Relaxed surfaces of LuBi (Fm-3m)

Miller indices refer to the conventional cell with roughly a = 6.2 Å. A slab's termination, or an adsorbate's site, needn't be the most stable one. Unless it was free, the lattice is the bulk crystal's, which may come from another functional.

A (100) slab (5 Bi and 5 Lu atoms), relaxed in r2SCAN:
10
Lattice="4.3854 0 0 0 4.3854 0 0 0 27.6439" pbc="T T F"
Bi 2.193 2.193 7.463
Lu 0 0 7.771
Lu 2.193 2.193 10.669
Bi 0 0 10.759
Lu 0 0 13.822
Bi 2.193 2.193 13.822
Bi 0 0 16.885
Lu 2.193 2.193 16.975
Lu 0 0 19.873
Bi 2.193 2.193 20.181
